Relaxed surfaces of Mg2ZnSSe2 (P21)

Miller indices refer to the conventional cell with roughly a = 7.1 Å, b = 6.5 Å, c = 7.1 Å, beta = 120.0°. A slab's termination, or an adsorbate's site, needn't be the most stable one. Unless it was free, the lattice is the bulk crystal's, which may come from another functional.

A (13-2) slab (48 Mg, 24 S, 48 Se and 24 Zn atoms), relaxed in r2SCAN+rVV10 with the first 56 atoms held:
144
Lattice="13.8517 0 0 3.0403 21.9674 0 0 0 25.6178" pbc="T T F"
Mg 12.027 8.276 10.766
Mg 6.621 19.259 10.766
Se 6.522 0.859 10.891
S 4.786 4.66 10.937
Se 14.968 11.843 10.891
S 13.232 15.644 10.937
Se 2.881 8.291 10.996
Se 11.327 19.275 10.996
Mg 5.133 2.582 12.182
Mg 13.579 13.566 12.182
Mg 3.414 6.154 12.305
Zn 1.458 9.842 12.258
Mg 11.86 17.138 12.305
Zn 9.904 20.825 12.258
Se 8.042 6.315 12.423
Se 2.636 17.299 12.423
Mg 10.228 4.984 12.547
Zn 8.512 8.716 12.498
Se 6.37 9.912 12.482
Mg 4.823 15.968 12.547
Zn 3.106 19.7 12.498
Se 14.816 20.896 12.482
Mg 12.064 1.47 12.632
S 9.877 2.563 12.552
Mg 6.659 12.454 12.632
S 4.471 13.547 12.552
Se 1.154 5.038 12.756
S 13.269 8.838 12.803
Se 9.6 16.021 12.756
S 7.863 19.822 12.803
Se 2.918 1.486 12.861
Se 11.364 12.469 12.861
Mg 13.616 6.761 14.048
Mg 8.21 17.744 14.048
Zn 1.496 3.036 14.123
Zn 9.942 14.02 14.123
Mg 11.897 10.332 14.171
Mg 6.491 21.316 14.171
Se 6.407 3.107 14.348
Se 2.674 10.493 14.289
Se 14.853 14.091 14.348
Se 11.12 21.477 14.289
Zn 8.549 1.91 14.363
S 4.509 6.741 14.417
Mg 4.86 9.163 14.413
Zn 3.143 12.894 14.363
S 12.955 17.725 14.417
Mg 13.306 20.146 14.413
Mg 6.696 5.649 14.497
Mg 15.142 16.632 14.497
Se 9.637 9.216 14.622
Se 4.231 20.2 14.622
S 13.306 2.033 14.668
Se 11.402 5.664 14.727
S 7.901 13.017 14.668
Se 5.996 16.648 14.727
Se 12.071 3.56 7.339
S 4.84 18.34 7.321
Se 8.389 10.939 7.423
Se 11.88 12.627 8.311
S 1.512 5.278 8.508
Se 3.136 1.51 8.582
Se 13.19 8.879 8.579
Mg 4.787 16.449 8.645
Se 7.841 19.867 8.608
Mg 10.391 4.767 8.719
S 9.765 16.134 8.718
Mg 3.325 19.346 8.742
Zn 11.756 1.751 8.817
Mg 8.282 8.904 8.826
Zn 6.791 11.899 8.848
Se 6.25 7.532 8.894
Se 14.794 18.619 8.904
S 10.027 0.403 9.043
Se 8.064 4.04 9.009
Se 2.771 15.037 9.025
S 4.651 11.404 9.052
Zn 4.931 0.144 9.223
Mg 3.286 3.919 9.222
Zn 13.446 4.311 9.224
Mg 1.32 7.512 9.184
Zn 13.44 11.137 9.2
Mg 11.744 14.923 9.204
Mg 9.782 18.442 9.172
Mg 9.853 11.599 9.424
Mg 5.088 9.357 10.231
Zn 15.324 16.67 10.229
Mg 13.605 20.366 10.233
Mg 8.76 1.993 10.314
Zn 6.881 5.701 10.299
Mg 3.415 12.999 10.338
Zn 8.519 15.498 10.528
Mg 1.749 0.823 10.595
Se 13.433 2.149 10.583
Se 11.786 5.714 10.638
Se 8.066 13.109 10.608
S 9.827 9.363 10.675
Se 6.375 16.7 10.688
S 4.422 20.374 10.73
Zn 2.422 5.797 15.054
Mg 12.667 13.05 15.215
Mg 8.072 10.79 15.946
Mg 16.695 21.906 15.935
Mg 11.845 3.491 16
Mg 6.301 14.409 16.023
Zn 4.682 18.257 16.039
Mg 9.404 20.6 15.974
Zn 10.079 7.327 16.059
Se 2.566 3.68 16.196
Se 14.858 7.322 16.238
Se 11.002 14.591 16.225
S 4.543 0.135 16.328
S 12.891 10.923 16.294
Zn 11.934 16.799 16.306
Se 9.65 18.159 16.295
Mg 4.86 2.688 16.372
S 7.98 6.353 16.406
S 2.676 17.151 16.423
Mg 15.146 9.911 16.472
Se 9.49 2.43 16.626
Se 3.984 13.416 16.615
Zn 9.412 0.081 16.673
Se 14.39 20.703 16.726
Se 5.837 9.559 16.761
Mg 15.691 14.929 17.044
Mg 5.745 6.93 17.186
Mg 7.761 4.199 17.34
Zn 4 11.051 17.418
Mg 7.52 17.226 17.385
Mg 12.889 6.317 17.458
Zn 11.129 10.1 17.513
Mg 14.708 18.259 17.452
Zn 5.833 21.132 17.509
Mg 9.143 13.631 17.61
Mg 0.79 2.786 17.71
S 12.728 4.051 18.148
S 7.322 15.008 18.121
Se 13.507 16.231 18.127
Se 5.757 18.859 18.128
Se 0.877 0.352 18.21
Se 5.475 4.454 18.198
Se 11.052 7.823 18.206
Se 9.187 11.239 18.204
S 2.241 10.489 18.521

A (12-2) slab (20 Mg, 10 S, 20 Se and 10 Zn atoms), relaxed in r2SCAN+rVV10 with the first 24 atoms held:
60
Lattice="9.6387 0 0 0.0037 12.2419 0 0 0 27.6072" pbc="T T F"
Se 7.89 4.008 11.87
S 8.018 8.185 11.893
Se 7.924 0.042 11.971
Zn 3.719 10.177 12.43
Mg 3.622 6.071 12.499
Mg 3.731 2.107 12.564
Se 2.251 8.231 12.644
Se 2.35 12.197 12.685
S 2.264 4.054 12.772
Mg 7.664 6.168 13.231
Zn 7.588 2.062 13.323
Mg 7.723 10.131 13.345
S 5.462 2.063 14.298
Se 5.338 10.128 14.276
Se 5.371 6.162 14.376
Zn 1.163 4.055 14.835
Mg 1.069 12.191 14.905
Se 9.333 2.109 15.049
Mg 1.178 8.228 14.969
Se 9.432 6.075 15.09
S 9.35 10.174 15.177
Mg 5.108 0.046 15.637
Zn 5.035 8.182 15.728
Mg 5.167 4.009 15.75
Se 3.317 0.068 6.965
Se 7.236 8.248 7.777
Se 7.415 12.214 7.763
S 7.375 4.076 7.948
Mg 8.63 2.091 8.195
Zn 8.491 10.179 8.227
Mg 8.499 6.142 8.273
Mg 3.194 10.536 8.611
Zn 3.083 1.505 8.717
Se 1.044 6.18 9.474
Se 0.864 10.081 9.547
S 0.985 2.096 9.576
Zn 6.205 4.195 9.91
Mg 6.179 12.225 9.968
Mg 6.22 8.159 10.108
Se 4.822 2.143 10.283
Se 4.819 6.091 10.309
S 4.829 10.196 10.395
Mg 0.555 0.041 10.814
Mg 0.643 4.139 10.876
Zn 0.508 8.037 10.858
Mg 7.266 6.174 16.642
Se 2.727 3.923 16.78
S 2.781 8.09 16.787
Se 2.798 0.001 16.855
Mg 1.596 6.071 17.084
Zn 8.051 10.053 17.189
Mg 8.01 2.298 17.269
S 6.601 4.164 17.624
Se 6.488 8.294 17.635
Se 6.83 12.225 17.582
Zn 1.653 1.935 17.652
Mg 1.817 10.098 17.71
S 0.031 2.157 19.12
Se 9.56 9.853 19.228
Mg 8.82 12.198 19.161
